Computed properties of TiMg2 (P6/mmm)

TiMg2 was modelled from TiAg2 (P6/mmm; itself a constructed crystal) by replacing Ag by Mg.

The geometry is from r2SCAN (our DFT code, 500 eV cutoff) under symmetry constraints. Values from the hybrid HSE06 (our DFT code) follow a separate relaxation.

Computing times, on virtual CPUs of a shared AMD EPYC server
Method | k-points | One run
r2SCAN (our DFT code) | 9×9×14 | 20 s on 1 CPU
rSCAN (VASP) | 9×9×14 | not given
HSE06 (our DFT code) | 7×7×11 | 33 s on 2 CPUs
One run is the wall time to compute the 3-atom cell from scratch, at fixed geometry with those k-points, plus any analysis of its bands, orbitals and charges, which differs between methods.

The plasma energy is the unscreened one, from the bands' slopes on the Fermi surface, which was sampled on a fine grid of its own, and not on the k-mesh. It is not the plasmon's energy, which is shifted by transitions between bands. Among metals that have been measured, Drude fits to optical data mostly come within 10% of such values for simple and noble metals. They are up to about 40% lower for transition metals and their compounds, and lower still for strongly correlated ones. The mean over directions is a root mean square, and can be far from the value in any one direction: here the values in the basal plane and along c differ by a factor of up to 1.5. The product ρλ of resistivity and mean free path follows from the Fermi surface alone, which was sampled on a fine grid of its own, and not on the k-mesh. It assumes one mean free path λ for all electrons, and gives neither ρ nor λ by itself. The smaller it is, the less resistivity a thin film's or wire's surfaces add. As a guide to real films it is rough: among metals that have been measured, fits to resistivity against thickness match it for some, and are larger for most, at times tenfold. The mean over directions is a harmonic one, and can be far from the value in any one direction: here the values in the basal plane and along c differ by a factor of up to 2.2. HSE06 tends to make a metal's bands too wide and its moments too large, so a GGA is often nearer to measurement. A review of the runs doubts the resistivity times mean free path, ρλ (mean over directions) and Drude plasma energy (mean over directions) from r2SCAN (our DFT code), rSCAN (VASP) and HSE06 (our DFT code), as a missing or small moment may come from starting with too little spin, or none.

The crystal is hexagonal (P6/mmm). Its primitive cell in fractional coordinates:
a, b, c = 4.861, 4.861, 2.947 Å; α, β, γ = 90°, 90°, 120°
Ti 0 0 0
Mg 0.3333 0.6667 0.5
Mg 0.6667 0.3333 0.5

Formation energy (eV/atom): r2SCAN gives 0.251, HSE06 gives 0.305
Volume per atom (Å³): r2SCAN gives 20.10, HSE06 gives 20.05
Drude plasma energy (mean over directions), in eV: r2SCAN gives 3.49
Resistivity times mean free path, ρλ (mean over directions), in 10⁻¹⁶ Ω m²: r2SCAN gives 9.9

It has no band gap in r2SCAN, and the states at the Fermi level are mainly Ti d. It has none in HSE06 either.

At 0 K, PBEsol in our DFT code finds it unstable, with imaginary vibration at the zone centre (down to 35i cm⁻¹), though HSE06 finds no imaginary vibration at the zone centre. In r2SCAN it is unstable against its elements.